Relaxed point defects in InO3Ge3N3 (P-31m)

Each is one defect in a periodic cell, named by the atoms that it adds and removes. Nearby atoms may have rearranged, and its site needn't be the most stable one. Unless it was free, the lattice is the bulk crystal's, which may come from another functional.

Ge in place of one N atom (Ge25In8N23O24, charge +1), loosely relaxed in r2SCAN+rVV10:
80
Lattice="0 0 9.7366 10.7099 0 0 5.3549 9.275 0" pbc="T T T"
In 2.647 1.588 0.126
In 8.024 7.691 0.156
O 7.115 3.068 1.125
O 9.764 1.574 1.168
O 4.488 1.672 1.174
O 12.409 3.062 1.248
O 4.514 4.62 1.154
O 9.862 4.662 1.171
O 12.488 6.207 1.151
O 9.85 7.618 1.236
O 15.149 7.704 1.176
O 12.527 9.267 1.173
O 7.066 6.222 1.272
O 2.094 0.008 1.5
Ge 4.565 1.709 2.942
Ge 7.187 3.145 2.911
Ge 4.486 4.687 2.941
Ge 12.545 6.149 2.938
Ge 7.145 0.005 2.962
Ge 9.775 1.557 2.953
Ge 12.491 3.103 3.039
Ge 9.839 4.612 2.959
Ge 9.925 7.592 3.011
Ge 15.142 7.738 2.962
Ge 7.142 6.193 3.065
Ge 1.648 0.018 3.243
N 8.926 0.008 3.525
N 6.35 1.61 3.507
N 8.932 3.106 3.511
N 3.581 3.198 3.536
N 6.257 4.633 3.534
N 11.613 4.656 3.54
N 3.588 6.188 3.516
N 11.714 7.682 3.536
N 11.502 1.611 3.597
N 8.937 6.097 3.571
N 6.159 7.693 3.613
Ge 3.714 0.058 4.305
N 4.379 1.384 6.108
N 7.121 3.087 6.11
N 12.45 3.069 6.139
N 4.43 4.608 6.133
N 12.48 6.163 6.135
N 12.494 9.256 6.089
N 9.82 1.532 6.183
N 9.783 4.643 6.154
N 7.11 6.186 6.151
N 4.468 7.714 6.193
N 9.753 7.823 6.179
N 7.169 9.264 6.358
Ge 6.252 1.518 6.621
Ge 3.525 3.066 6.63
Ge 8.901 3.085 6.693
Ge 6.225 4.623 6.662
Ge 11.578 4.63 6.684
Ge 8.887 6.177 6.693
Ge 14.261 6.16 6.705
Ge 11.608 7.726 6.663
Ge 14.274 9.262 6.691
Ge 11.577 1.545 6.794
Ge 6.227 7.707 6.798
Ge 8.904 9.247 7.087
O 6.242 1.575 8.399
O 3.621 2.878 8.397
O 6.181 4.666 8.446
O 11.624 7.686 8.442
O 8.919 3.042 8.475
O 11.532 4.604 8.468
O 3.589 6.209 8.486
O 8.97 6.349 8.464
O 14.192 9.268 8.472
O 0.937 1.591 8.575
O 6.318 7.681 8.579
O 8.954 9.272 8.81
In 5.367 3.11 9.625
In 7.995 1.529 9.684
In 10.66 3.098 9.723
In 5.339 6.177 9.725
In 10.735 6.173 9.671
In 13.383 7.727 9.7

Ge in place of one N atom (Ge25In8N23O24, charge +3), loosely relaxed in r2SCAN+rVV10:
80
Lattice="0 0 9.7366 10.7099 0 0 5.3549 9.275 0" pbc="T T T"
In 8.057 1.502 0.029
In 10.723 6.126 0.008
In 2.747 1.738 0.064
In 10.667 3.085 0.06
In 7.986 7.818 0.086
O 7.073 6.178 1.03
O 4.57 1.693 1.115
O 9.852 7.719 1.07
O 7.195 3.069 1.2
O 4.573 4.601 1.189
O 12.45 6.216 1.207
O 15.061 7.679 1.177
O 9.817 1.558 1.277
O 12.405 3.05 1.305
O 9.842 4.677 1.302
O 12.539 9.261 1.254
O 2.185 0.081 1.497
Ge 7.071 6.086 2.757
Ge 9.99 8.073 2.758
Ge 4.6 1.429 2.861
Ge 7.196 3.075 2.987
Ge 4.459 4.541 2.973
Ge 12.478 6.131 2.993
Ge 15.071 7.642 2.953
Ge 9.83 1.531 3.062
Ge 1.806 3.03 3.09
Ge 9.847 4.648 3.077
Ge 12.57 9.27 3.053
Ge 7.024 9.189 3.166
N 8.879 6.364 3.449
N 3.619 2.945 3.529
N 6.276 4.61 3.537
N 3.536 6.077 3.53
N 6.142 7.572 3.457
N 6.326 1.544 3.566
N 8.954 3.11 3.612
N 11.62 4.604 3.625
N 11.635 7.719 3.558
N 14.336 9.232 3.605
N 0.888 1.497 3.69
Ge 8.187 7.625 4.794
N 4.432 4.668 6.046
N 7.113 0.015 6.111
N 7.15 3.132 6.115
N 12.464 6.181 6.104
N 4.445 1.524 6.168
N 9.817 1.558 6.216
N 12.492 3.108 6.171
N 9.778 4.673 6.205
N 7.228 6.38 6.158
N 9.656 7.747 6.228
N 15.181 7.757 6.179
N 1.794 0.006 6.329
Ge 6.226 4.681 6.539
Ge 11.596 7.736 6.63
Ge 8.894 0.017 6.715
Ge 6.253 1.574 6.676
Ge 3.577 3.125 6.684
Ge 11.602 4.648 6.726
Ge 14.25 6.196 6.659
Ge 11.588 1.597 6.797
Ge 8.906 3.096 6.763
Ge 6.158 7.815 6.927
Ge 3.574 0.106 6.969
Ge 8.937 6.11 6.992
O 6.203 4.809 8.32
O 14.217 6.242 8.444
O 11.512 7.653 8.405
O 6.342 1.622 8.455
O 3.692 3.11 8.462
O 8.936 3.05 8.545
O 11.5 4.605 8.509
O 14.185 9.252 8.497
O 0.979 1.624 8.581
O 3.538 0.072 8.701
O 8.873 6.225 8.7
O 6.217 7.78 8.665
In 5.517 3.184 9.618
In 5.216 6.187 9.677
In 13.277 7.737 9.686

Ge in place of one N atom (Ge25In8N23O24, charge +5), loosely relaxed in r2SCAN+rVV10:
80
Lattice="0 0 9.7366 10.7099 0 0 5.3549 9.275 0" pbc="T T T"
In 8.017 1.532 0.016
In 10.649 3.058 0.006
In 13.37 7.778 0.008
In 10.84 6.117 0.053
O 7.129 6.198 0.997
O 2.03 0.082 1.167
O 4.467 1.639 1.156
O 12.399 3.035 1.239
O 7.143 3.078 1.219
O 4.549 4.623 1.219
O 9.86 7.698 1.161
O 7.219 0.001 1.273
O 9.789 1.581 1.284
O 9.86 4.697 1.324
O 12.546 6.264 1.271
O 4.529 7.712 1.351
Ge 7.123 6.075 2.696
Ge 1.481 0.088 2.761
Ge 4.53 1.551 2.908
Ge 9.89 7.997 2.871
Ge 7.149 3.106 3.001
Ge 12.503 3.118 3.015
Ge 4.453 4.621 3.001
Ge 7.17 0.015 3.062
Ge 9.757 1.594 3.07
Ge 9.851 4.661 3.094
Ge 12.488 6.205 3.059
Ge 15.102 7.705 3.121
N 6.271 4.679 3.543
N 8.835 6.377 3.523
N 6.407 7.7 3.534
N 6.263 1.563 3.579
N 11.58 1.558 3.617
N 3.578 3.044 3.555
N 8.905 3.156 3.636
N 11.627 4.656 3.626
N 3.559 6.14 3.635
N 11.586 7.764 3.612
N 8.948 0.014 3.66
Ge 7.924 7.461 4.909
N 4.46 1.503 6.11
N 9.81 1.515 6.141
N 1.791 3.078 6.095
N 7.144 3.101 6.121
N 4.447 4.657 6.07
N 12.478 6.15 6.13
N 12.466 9.26 6.137
N 9.798 4.63 6.182
N 4.476 7.731 6.183
N 9.644 7.685 6.203
N 7.207 9.129 6.17
N 7.201 6.302 6.26
Ge 11.596 1.552 6.648
Ge 3.581 3.095 6.622
Ge 6.214 4.615 6.628
Ge 6.251 1.546 6.694
Ge 8.916 3.057 6.723
Ge 11.616 4.603 6.724
Ge 14.254 6.168 6.706
Ge 11.606 7.701 6.664
Ge 14.247 9.272 6.729
Ge 3.622 0.062 6.889
Ge 8.981 6.049 7.009
Ge 6.126 7.777 6.996
O 0.975 1.558 8.43
O 3.691 3.119 8.41
O 6.21 4.779 8.396
O 11.56 7.645 8.444
O 6.291 1.613 8.476
O 8.934 3.025 8.509
O 11.539 4.568 8.51
O 14.262 6.279 8.495
O 14.224 9.273 8.517
O 3.569 0.066 8.616
O 8.981 6.144 8.719
O 6.248 7.802 8.712
In 2.721 1.748 9.657
In 5.453 3.165 9.652
In 5.249 6.194 9.726
In 8.119 7.765 9.722

Ge in place of one N atom (Ge25In8N23O24, charge -1), loosely relaxed in r2SCAN+rVV10:
80
Lattice="0 0 9.7366 10.7099 0 0 5.3549 9.275 0" pbc="T T T"
In 2.693 1.546 0.006
In 8.017 1.532 0.027
In 10.704 3.054 0.025
In 5.353 6.203 0.025
In 8.049 7.713 0.007
In 13.374 7.719 0.028
O 7.105 9.266 1.126
O 4.476 1.631 1.151
O 9.75 1.572 1.23
O 1.753 3.013 1.233
O 7.124 3.085 1.198
O 9.893 4.595 1.215
O 4.54 4.661 1.215
O 7.111 6.244 1.234
O 12.48 6.167 1.198
O 9.833 7.627 1.152
O 15.107 7.683 1.231
O 12.533 9.263 1.229
Ge 4.502 1.611 2.941
Ge 9.859 7.64 2.942
Ge 7.024 9.265 2.918
Ge 9.761 1.537 3.02
Ge 1.786 3.063 3.022
Ge 7.157 3.121 2.985
Ge 9.828 4.582 3.003
Ge 4.472 4.67 3.002
Ge 12.513 6.13 2.986
Ge 7.143 6.191 3.023
Ge 15.117 7.716 3.021
Ge 12.464 9.263 3.017
N 6.299 1.586 3.526
N 11.516 1.552 3.537
N 3.58 3.161 3.517
N 8.936 6.09 3.519
N 6.162 7.7 3.539
N 11.655 7.665 3.528
N 8.911 3.085 3.575
N 6.254 4.644 3.566
N 11.61 4.609 3.567
N 14.266 6.167 3.574
N 14.249 9.264 3.578
Ge 8.902 9.267 4.225
N 9.798 1.535 6.189
N 1.781 3.074 6.178
N 7.138 3.092 6.193
N 4.441 4.639 6.18
N 9.796 4.617 6.181
N 7.136 6.183 6.179
N 12.493 6.163 6.194
N 15.153 7.721 6.189
N 12.47 9.266 6.199
N 4.477 1.589 6.332
N 9.833 7.67 6.331
N 7.072 9.266 6.319
Ge 8.914 3.082 6.745
Ge 6.237 4.637 6.707
Ge 11.591 4.618 6.709
Ge 14.269 6.174 6.745
Ge 8.92 9.267 6.75
Ge 14.268 9.265 6.74
Ge 6.255 1.549 6.771
Ge 11.57 1.544 6.767
Ge 3.553 3.116 6.782
Ge 8.91 6.142 6.782
Ge 6.215 7.712 6.767
Ge 11.611 7.706 6.771
O 6.295 1.598 8.549
O 11.63 1.61 8.542
O 8.953 3.015 8.524
O 11.531 4.593 8.493
O 6.177 4.662 8.492
O 3.601 6.239 8.524
O 6.277 7.646 8.542
O 11.652 7.656 8.549
O 8.881 9.266 8.539
O 14.208 9.264 8.522
O 3.555 3.11 8.562
O 8.911 6.15 8.563
In 5.367 3.133 9.712
In 10.723 6.123 9.713

Ge in place of one N atom (Ge25In8N23O24, charge +2, atomic moments summing to 0.8 μB), relaxed in r2SCAN+rVV10:
80
Lattice="0 0 9.7366 10.7099 0 0 5.3549 9.275 0" pbc="T T T"
In 5.316 6.148 0
In 2.622 1.59 0.151
In 7.99 7.687 0.165
O 7.108 3.056 1.122
O 12.474 6.218 1.133
O 4.501 1.629 1.153
O 9.773 1.587 1.178
O 4.512 4.573 1.169
O 9.864 4.704 1.175
O 9.862 7.651 1.18
O 15.145 7.686 1.183
O 12.538 9.268 1.166
O 12.406 3.067 1.263
O 7.062 6.212 1.275
O 2.181 0.004 1.588
Ge 4.618 1.65 2.897
Ge 7.207 3.143 2.902
Ge 12.563 6.132 2.913
Ge 9.976 7.624 2.927
Ge 9.798 1.556 2.961
Ge 4.501 4.641 2.957
Ge 9.855 4.635 2.962
Ge 15.158 7.719 2.966
Ge 12.542 9.274 2.952
Ge 1.789 3.08 3.05
Ge 7.148 6.197 3.064
Ge 1.686 0.004 3.314
N 8.953 -0.001 3.53
N 6.369 1.592 3.505
N 3.602 3.106 3.545
N 8.95 3.121 3.507
N 6.278 4.625 3.538
N 11.633 4.649 3.54
N 3.598 6.154 3.51
N 11.729 7.683 3.52
N 11.522 1.594 3.623
N 8.959 6.167 3.561
N 6.172 7.685 3.632
Ge 3.769 0.019 4.474
N 4.352 1.363 6.1
N 7.108 3.095 6.103
N 12.432 3.071 6.141
N 4.411 4.609 6.123
N 9.765 4.659 6.132
N 7.084 6.197 6.145
N 12.464 6.171 6.116
N 9.714 7.891 6.125
N 12.485 9.268 6.057
N 9.807 1.546 6.186
N 15.164 7.72 6.191
N 7.147 9.272 6.404
Ge 6.25 1.523 6.613
Ge 3.504 3.073 6.628
Ge 11.605 7.741 6.631
Ge 8.888 3.099 6.695
Ge 6.206 4.627 6.657
Ge 11.56 4.64 6.668
Ge 8.862 6.192 6.652
Ge 14.245 6.166 6.7
Ge 14.262 9.271 6.679
Ge 11.555 1.559 6.822
Ge 6.202 7.708 6.824
Ge 8.867 9.267 7.158
O 6.237 1.556 8.388
O 3.619 2.838 8.385
O 6.164 4.66 8.442
O 8.977 6.419 8.411
O 11.607 7.711 8.406
O 8.91 3.065 8.477
O 11.517 4.611 8.453
O 14.282 6.199 8.483
O 14.184 9.272 8.46
O 11.629 1.602 8.602
O 6.289 7.669 8.604
O 3.59 -0.001 8.868
In 5.367 3.089 9.605
In 10.733 6.188 9.625
In 8.008 1.532 9.675
In 10.649 3.125 9.733
In 13.383 7.732 9.682

Ge in place of one N atom (Ge25In8N23O24, charge +4, atomic moments summing to 0.8 μB), relaxed in r2SCAN+rVV10:
80
Lattice="0 0 9.7366 10.7099 0 0 5.3549 9.275 0" pbc="T T T"
In 8.048 1.517 0.015
In 10.662 3.087 0.031
In 10.781 6.142 0.033
In 8.039 7.787 0.023
O 7.1 6.175 1.003
O 9.835 7.727 1.132
O 4.504 1.656 1.152
O 7.165 3.063 1.21
O 4.558 4.596 1.206
O 12.493 6.252 1.247
O 2.039 0.087 1.283
O 9.808 1.576 1.269
O 12.409 3.057 1.271
O 9.857 4.696 1.31
O 4.434 7.678 1.256
O 12.558 9.271 1.258
Ge 7.107 6.064 2.714
Ge 9.911 7.974 2.846
Ge 4.56 1.512 2.905
Ge 1.659 0.016 2.956
Ge 7.189 0.001 3.048
Ge 7.178 3.082 2.994
Ge 4.459 4.587 2.99
Ge 12.486 6.17 3.033
Ge 15.106 7.677 3.03
Ge 9.809 1.549 3.051
Ge 1.802 3.081 3.052
Ge 9.851 4.644 3.083
N 6.278 4.638 3.537
N 8.855 6.343 3.487
N 6.283 7.63 3.486
N 0.897 1.526 3.644
N 6.293 1.547 3.578
N 3.598 3.011 3.557
N 8.939 3.118 3.615
N 11.625 4.632 3.629
N 3.555 6.117 3.584
N 11.599 7.745 3.593
N 14.322 9.256 3.62
Ge 7.992 7.554 4.847
N 7.114 0.002 6.123
N 4.453 1.515 6.138
N 7.149 3.119 6.116
N 12.497 3.098 6.136
N 4.441 4.665 6.063
N 12.471 6.172 6.12
N 9.815 1.541 6.173
N 9.79 4.654 6.193
N 7.211 6.344 6.22
N 4.473 7.745 6.178
N 9.669 7.719 6.229
N 7.17 9.211 6.264
Ge 6.222 4.648 6.59
Ge 8.894 0.01 6.715
Ge 6.254 1.562 6.682
Ge 11.591 1.579 6.723
Ge 3.579 3.111 6.655
Ge 8.913 3.081 6.742
Ge 11.61 4.631 6.727
Ge 14.252 6.184 6.681
Ge 11.602 7.724 6.658
Ge 3.606 0.079 6.927
Ge 8.967 6.091 6.993
Ge 6.134 7.795 6.972
O 3.692 3.107 8.439
O 6.207 4.781 8.364
O 11.551 7.66 8.439
O 0.968 1.604 8.505
O 6.319 1.611 8.464
O 8.936 3.043 8.526
O 11.519 4.603 8.512
O 14.238 6.256 8.468
O 14.212 9.263 8.501
O 3.549 0.071 8.658
O 8.931 6.19 8.706
O 6.213 7.788 8.697
In 5.481 3.156 9.637
In 2.722 1.74 9.726
In 5.227 6.171 9.701
In 13.338 7.759 9.717

Ge in place of one In atom (Ge25In7N24O24, charge +1), relaxed in r2SCAN+rVV10:
80
Lattice="0 0 9.7366 10.7099 0 0 5.3549 9.275 0" pbc="T T T"
O 9.878 1.771 1.095
O 12.266 3.067 1.095
O 9.948 4.486 1.09
O 1.841 0.019 1.205
O 7.214 0.035 1.212
O 4.389 1.627 1.211
O 7.099 3.05 1.206
O 4.503 4.657 1.206
O 7.107 6.242 1.207
O 12.452 6.254 1.206
O 9.785 7.659 1.213
O 15.142 7.704 1.207
Ge 9.836 1.579 2.918
Ge 12.458 3.122 2.917
Ge 9.81 4.62 2.914
Ge 1.782 0.008 2.987
Ge 7.131 0.028 2.995
Ge 4.442 1.555 2.994
Ge 7.122 3.106 2.988
Ge 4.445 4.66 2.989
Ge 7.13 6.189 2.989
Ge 12.489 6.207 2.989
Ge 9.82 7.737 2.997
Ge 15.173 7.749 2.989
N 8.946 0.052 3.483
N 11.601 1.567 3.493
N 3.516 3.115 3.483
N 8.92 3.099 3.494
N 11.585 4.654 3.491
N 8.933 6.153 3.483
N 3.568 0.002 3.552
N 6.226 1.563 3.552
N 6.237 4.647 3.552
N 14.268 6.204 3.553
N 6.246 7.746 3.552
N 11.603 7.755 3.555
N 7.121 0.002 6.168
N 1.743 0.05 6.24
N 4.464 1.562 6.169
N 9.798 1.566 6.228
N 7.174 3.115 6.236
N 12.479 3.096 6.23
N 4.453 4.646 6.168
N 9.814 4.654 6.233
N 7.132 6.203 6.169
N 12.466 6.153 6.239
N 15.153 7.745 6.169
N 9.795 7.754 6.168
Ge 3.558 0.027 6.727
Ge 8.907 0.006 6.734
Ge 6.247 1.555 6.726
Ge 3.568 3.105 6.732
Ge 6.244 4.658 6.731
Ge 8.91 6.206 6.734
Ge 14.27 6.187 6.733
Ge 6.225 7.747 6.732
Ge 11.579 7.736 6.725
Ge 11.562 1.576 6.808
Ge 8.942 3.12 6.805
Ge 11.591 4.618 6.81
O 3.476 0.041 8.511
O 8.85 0.015 8.516
O 6.301 1.626 8.509
O 3.592 3.052 8.515
O 6.192 4.655 8.514
O 14.298 6.239 8.515
O 8.951 6.259 8.517
O 6.263 7.704 8.515
O 11.619 7.658 8.509
O 11.517 1.768 8.63
O 9.132 3.063 8.627
O 11.452 4.485 8.631
In 2.646 1.577 9.729
In 8.041 1.571 9.73
In 5.346 3.106 9.728
Ge 10.697 3.107 9.73
In 5.349 6.2 9.728
In 10.702 6.177 9.729
In 8.027 7.75 9.73
In 13.377 7.744 9.729

In in place of one O atom (Ge24In9N24O23, charge +1), loosely relaxed in r2SCAN+rVV10:
80
Lattice="0 0 9.7366 10.7099 0 0 5.3549 9.275 0" pbc="T T T"
In 8.028 1.602 0.035
In 5.333 3.039 0.032
In 10.794 3.205 0.012
In 5.437 6.069 0.012
In 10.688 6.235 0.03
In 13.381 7.674 0.034
In 0.306 -0.001 0.16
O 7.285 0 1.214
O 9.879 1.56 1.247
O 7.106 3.07 1.23
O 4.513 4.616 1.222
O 9.868 4.657 1.221
O 12.46 6.206 1.229
O 4.523 7.714 1.246
O 4.427 1.547 1.261
O 1.741 2.834 1.287
O 7.094 6.442 1.288
O 9.781 7.726 1.26
Ge 7.042 9.274 2.936
Ge 7.148 -0.001 2.999
Ge 7.129 3.09 3.02
Ge 4.457 4.626 3.012
Ge 9.812 4.648 3.011
Ge 12.484 6.184 3.019
Ge 4.443 1.521 3.063
Ge 9.85 1.559 3.134
Ge 1.772 3.064 3.083
Ge 7.127 6.21 3.083
Ge 4.495 7.715 3.134
Ge 9.797 7.752 3.061
N 8.913 3.104 3.531
N 11.602 4.642 3.549
N 14.268 6.17 3.53
N 8.937 -0.001 3.563
N 6.253 1.531 3.551
N 3.57 3.098 3.574
N 6.247 4.632 3.55
N 8.925 6.175 3.572
N 11.607 7.743 3.551
N 8.897 9.274 3.633
N 11.576 1.602 3.816
N 6.22 7.671 3.818
N 4.511 1.577 6.114
N 9.866 7.696 6.113
N 1.805 -0.001 6.21
N 9.791 1.536 6.172
N 1.825 3.131 6.184
N 7.171 3.091 6.196
N 9.84 4.621 6.213
N 4.486 4.652 6.214
N 7.18 6.142 6.184
N 12.526 6.182 6.194
N 15.146 7.738 6.173
N 7.171 -0.001 6.266
Ge 11.61 1.569 6.568
Ge 6.255 7.704 6.567
Ge 8.984 9.274 6.602
Ge 6.266 1.551 6.748
Ge 3.602 3.094 6.725
Ge 8.957 6.179 6.725
Ge 11.621 7.722 6.746
Ge 8.94 3.094 6.77
Ge 6.275 4.623 6.752
Ge 11.63 4.65 6.751
Ge 3.585 6.179 6.771
Ge 14.308 9.274 6.776
O 11.581 1.661 8.422
O 6.227 7.612 8.421
O 9.11 9.274 8.375
O 6.312 1.593 8.534
O 3.605 3.018 8.516
O 6.241 4.557 8.539
O 11.597 4.716 8.538
O 8.96 6.254 8.517
O 11.667 7.68 8.532
O 9.045 0 8.63
O 9.018 3.023 8.556
O 3.662 6.251 8.557
In 2.773 1.449 9.668
In 8.127 7.824 9.668

In in place of one O atom (Ge24In9N24O23, charge +3), loosely relaxed in r2SCAN+rVV10:
80
Lattice="0 0 9.7366 10.7099 0 0 5.3549 9.275 0" pbc="T T T"
In 7.985 1.587 0.022
In 5.406 3.088 0.013
In 10.712 3.214 0.018
In 5.348 6.06 0.02
In 10.762 6.187 0.011
In 13.336 7.694 0.021
In 0.185 -0.001 0.204
O 7.266 0.003 1.229
O 4.472 1.58 1.231
O 9.83 1.571 1.233
O 1.725 2.922 1.239
O 4.503 4.592 1.247
O 9.86 4.68 1.244
O 12.493 6.201 1.25
O 7.074 6.349 1.241
O 4.472 7.705 1.234
O 9.823 7.693 1.229
O 7.138 3.077 1.251
Ge 1.743 0 2.806
Ge 7.137 0.001 3.014
Ge 4.461 1.544 3.028
Ge 1.793 3.083 3.038
Ge 7.14 3.092 3.042
Ge 4.469 4.631 3.038
Ge 9.824 4.644 3.034
Ge 7.147 6.192 3.041
Ge 12.495 6.183 3.041
Ge 9.816 7.731 3.026
Ge 9.825 1.552 3.112
Ge 4.47 7.724 3.113
N 3.511 0 3.459
N 8.93 0 3.572
N 0.909 1.516 3.575
N 6.245 1.535 3.573
N 3.572 3.091 3.577
N 8.93 3.096 3.562
N 6.262 4.647 3.571
N 11.617 4.627 3.568
N 3.575 6.179 3.562
N 8.927 6.183 3.576
N 11.6 7.741 3.571
N 6.264 7.758 3.576
N 4.488 1.526 6.187
N 9.843 1.536 6.203
N 1.809 3.084 6.215
N 7.168 3.095 6.183
N 4.486 4.648 6.176
N 9.842 4.624 6.171
N 7.163 6.188 6.215
N 12.523 6.179 6.18
N 4.488 7.737 6.204
N 9.844 7.746 6.184
N 7.16 9.273 6.241
N 7.19 0 6.254
Ge 0.916 1.545 6.696
Ge 6.274 1.548 6.734
Ge 3.609 3.095 6.702
Ge 8.943 3.099 6.74
Ge 6.273 4.632 6.731
Ge 11.628 4.64 6.727
Ge 3.588 6.174 6.742
Ge 8.964 6.176 6.699
Ge 6.271 7.726 6.697
Ge 11.63 7.725 6.732
Ge 8.967 -0.001 6.761
Ge 8.956 9.272 6.754
O 6.281 1.576 8.524
O 9.004 2.986 8.527
O 3.661 3.092 8.494
O 6.25 4.625 8.521
O 11.609 4.651 8.517
O 9.018 6.174 8.49
O 3.642 6.291 8.529
O 11.634 7.699 8.521
O 9.046 0.001 8.622
O 0.923 1.559 8.576
O 6.275 7.712 8.577
O 8.828 9.268 8.564
In 2.818 1.644 9.71
In 8.168 7.616 9.707

In in place of one O atom (Ge24In9N24O23, charge +5), loosely relaxed in r2SCAN+rVV10:
80
Lattice="0 0 9.7366 10.7099 0 0 5.3549 9.275 0" pbc="T T T"
In 7.928 1.572 0.012
In 5.436 3.112 0.002
In 10.657 3.215 0.043
In 5.339 6.06 0.038
In 10.79 6.159 0.015
In 13.299 7.673 0.018
O 9.863 1.499 1.206
O 4.463 1.561 1.192
O 7.165 3.097 1.226
O 4.497 4.579 1.243
O 12.52 6.162 1.237
O 9.838 7.718 1.205
O 4.52 7.767 1.207
O 12.657 9.261 1.242
O 1.645 2.784 1.26
O 9.84 4.7 1.255
O 7.024 6.51 1.259
Ge 4.467 1.548 2.987
Ge 1.811 3.066 3.04
Ge 7.161 3.094 3.021
Ge 4.489 4.637 3.039
Ge 7.172 6.212 3.039
Ge 12.515 6.178 3.032
Ge 9.826 7.726 3.001
Ge 12.499 9.272 3.031
Ge 9.845 1.524 3.092
Ge 9.842 4.639 3.05
Ge 4.492 7.748 3.092
N 3.553 0 3.474
N 6.249 1.544 3.538
N 8.956 3.075 3.529
N 11.642 4.615 3.549
N 6.29 4.659 3.535
N 3.602 6.197 3.528
N 0.904 1.537 3.632
N 3.586 3.086 3.567
N 8.942 6.19 3.579
N 6.259 7.735 3.637
N 11.606 7.728 3.553
N 14.299 9.273 3.601
Ge 1.811 -0.001 4.031
N 1.818 0 6.08
N 4.498 4.661 6.141
N 4.481 1.529 6.186
N 9.845 1.535 6.188
N 1.816 3.083 6.215
N 7.17 3.099 6.169
N 9.85 4.614 6.156
N 7.173 6.19 6.216
N 12.526 6.171 6.182
N 4.492 7.736 6.188
N 9.836 7.745 6.199
N 12.513 9.272 6.183
Ge 6.278 1.551 6.709
Ge 11.607 1.582 6.697
Ge 3.622 3.114 6.673
Ge 8.939 3.099 6.734
Ge 6.275 4.631 6.726
Ge 11.628 4.639 6.738
Ge 3.589 6.17 6.735
Ge 8.974 6.16 6.691
Ge 6.254 7.691 6.697
Ge 11.635 7.72 6.719
Ge 14.287 9.272 6.661
Ge 3.652 0.002 6.783
O 3.306 0.016 8.547
O 6.236 1.567 8.499
O 9.004 2.931 8.519
O 3.693 3.175 8.465
O 11.621 4.6 8.529
O 6.275 4.664 8.518
O 9.043 6.116 8.481
O 3.674 6.331 8.519
O 11.602 7.697 8.509
O 14.262 9.267 8.53
O 0.933 1.511 8.563
O 6.304 7.77 8.562
In 2.837 1.755 9.659
In 8.215 7.562 9.669
In 16.01 9.273 9.685

In in place of one O atom (Ge24In9N24O23, charge +2, atomic moments summing to 0.8 μB), loosely relaxed in r2SCAN+rVV10:
80
Lattice="0 0 9.7366 10.7099 0 0 5.3549 9.275 0" pbc="T T T"
In 8.009 1.59 0.024
In 5.365 3.051 0.022
In 10.747 3.215 0.013
In 5.389 6.058 0.014
In 10.72 6.222 0.021
In 13.363 7.686 0.023
In 5.624 9.274 0.183
O 7.271 0.001 1.218
O 9.855 1.565 1.238
O 7.122 3.068 1.237
O 4.508 4.597 1.234
O 9.863 4.676 1.232
O 12.476 6.208 1.237
O 4.499 7.71 1.238
O 4.44 1.556 1.252
O 1.728 2.884 1.261
O 7.081 6.391 1.262
O 9.794 7.717 1.25
Ge 1.74 -0.001 2.93
Ge 7.144 0 3.004
Ge 4.457 1.534 3.05
Ge 7.138 3.092 3.027
Ge 4.466 4.627 3.024
Ge 9.821 4.648 3.022
Ge 12.493 6.183 3.027
Ge 9.811 7.741 3.049
Ge 9.837 1.556 3.117
Ge 1.785 3.075 3.056
Ge 7.14 6.199 3.057
Ge 4.482 7.719 3.117
N 8.924 3.102 3.544
N 3.569 6.172 3.544
N 3.547 -0.001 3.582
N 8.935 -0.001 3.564
N 6.254 1.533 3.561
N 3.572 3.094 3.577
N 6.258 4.639 3.557
N 11.612 4.635 3.556
N 8.927 6.179 3.576
N 11.608 7.741 3.56
N 11.598 1.559 3.699
N 6.243 7.715 3.7
N 9.818 1.537 6.181
N 4.499 1.551 6.152
N 1.816 3.11 6.194
N 7.169 3.093 6.187
N 4.484 4.647 6.196
N 9.839 4.626 6.194
N 7.171 6.163 6.194
N 12.524 6.181 6.186
N 9.854 7.722 6.151
N 15.173 7.736 6.182
N 7.157 9.274 6.215
N 7.182 -0.001 6.255
Ge 0.908 1.559 6.632
Ge 6.263 7.713 6.632
Ge 6.272 1.549 6.738
Ge 3.603 3.093 6.719
Ge 6.273 4.626 6.741
Ge 11.628 4.647 6.74
Ge 8.958 6.179 6.718
Ge 11.626 7.724 6.737
Ge 8.969 9.274 6.675
Ge 8.962 -0.001 6.765
Ge 8.941 3.096 6.752
Ge 3.586 6.176 6.753
O 6.297 1.577 8.526
O 11.603 1.625 8.488
O 3.626 3.044 8.511
O 9.006 3.007 8.539
O 6.242 4.582 8.529
O 11.598 4.692 8.528
O 8.981 6.227 8.51
O 3.649 6.267 8.54
O 6.248 7.648 8.489
O 11.651 7.696 8.525
O 8.963 9.273 8.467
O 9.05 0 8.621
In 2.776 1.534 9.702
In 8.131 7.736 9.7
